Crystal record: V4WC4O (R-3m)

V4WC4O was built from Ti4WC4N (R-3m; itself a constructed crystal) by replacing Ti by V, then replacing N by O.

We optimised the atoms and lattice with plane-wave r2SCAN, keeping the symmetry. For comparison we relaxed it with the hybrid HSE06 and PBEsol.

Computing times, on virtual CPUs of a shared AMD EPYC server
Method | k-points | One run
r2SCAN | 11×11×11 | 68 s on 1 CPU
PBEsol | 11×11×11 | 56 s on 1 CPU
r2SCAN+rVV10 | 11×11×11 | 44 s on 1 CPU
HSEsol | 10×10×10 | 38 s on 12 CPUs
HSE06 | 10×10×10 | 39 s on 12 CPUs
PBEsol+DMFT (w2dynamics) | 14×14×14 | not given
One run is the wall time to compute the 10-atom cell from scratch, at fixed geometry with those k-points, plus any analysis of its bands, orbitals and charges, which differs between methods. DMFT's k-points and times are for primitive cells, which can have fewer atoms, and one run covers its bands and all the iterations of its loop.

The formation energy's elemental references include diamond-cubic C. HSE06 tends to make a metal's bands too wide and its moments too large, so a GGA is often nearer to measurement. The density of states is a broadened average over interpolated bands, and can be 20% or more from the value at the Fermi level itself.

The crystal is trigonal (R-3m). Its primitive cell in extended XYZ format, in Å:
10
Lattice="2.957 0 0 -1.4785 -2.5609 0 0 1.7072 -12.3277" pbc="T T T"
C 1.479 -0.854 -8.594
C 0 0 -3.734
C 1.479 -0.854 -1.314
C 0 0 -11.013
O 1.479 0.854 -6.164
V 1.479 -0.854 -4.759
V 0 0 -7.569
V 1.479 0.854 -9.766
V 0 -1.707 -2.562
W 0 0 0

Formation energy (eV/atom): r2SCAN gives −0.719, HSE06 gives −0.637, PBEsol gives −0.673
Volume per atom (Å³): r2SCAN gives 9.34, HSE06 gives 9.14, PBEsol gives 9.17
Bulk modulus (GPa): r2SCAN gives 302, PBEsol gives 306
Density of states at E_F (states/eV per atom): r2SCAN gives 0.64, HSE06 gives 0.45, PBEsol gives 0.64
Shear modulus (GPa): r2SCAN gives 141, PBEsol gives 137
Debye temperature from elasticity (K): r2SCAN gives 662, PBEsol gives 651

It has no band gap in r2SCAN, and the states at the Fermi level are mainly V d. It has none in HSEsol or HSE06 either. Dynamical mean-field theory (PBEsol+DMFT in w2dynamics; U = 5.8 eV and J = 0.64 eV on V d; a static U of 8 eV on O p) describes the paramagnet at 600 K. Such results depend on U and J, and some true Mott insulators stay metals. The paramagnet is a Fermi liquid. It has a mass enhancement of 1.3 and no large unscreened d moment.

At 0 K, PBEsol finds no imaginary vibration at the zone centre, though the machine-learned potential PET-MAD-S 1.6 finds it unstable, with imaginary vibration in a supercell of 40 atoms (down to 138i cm⁻¹).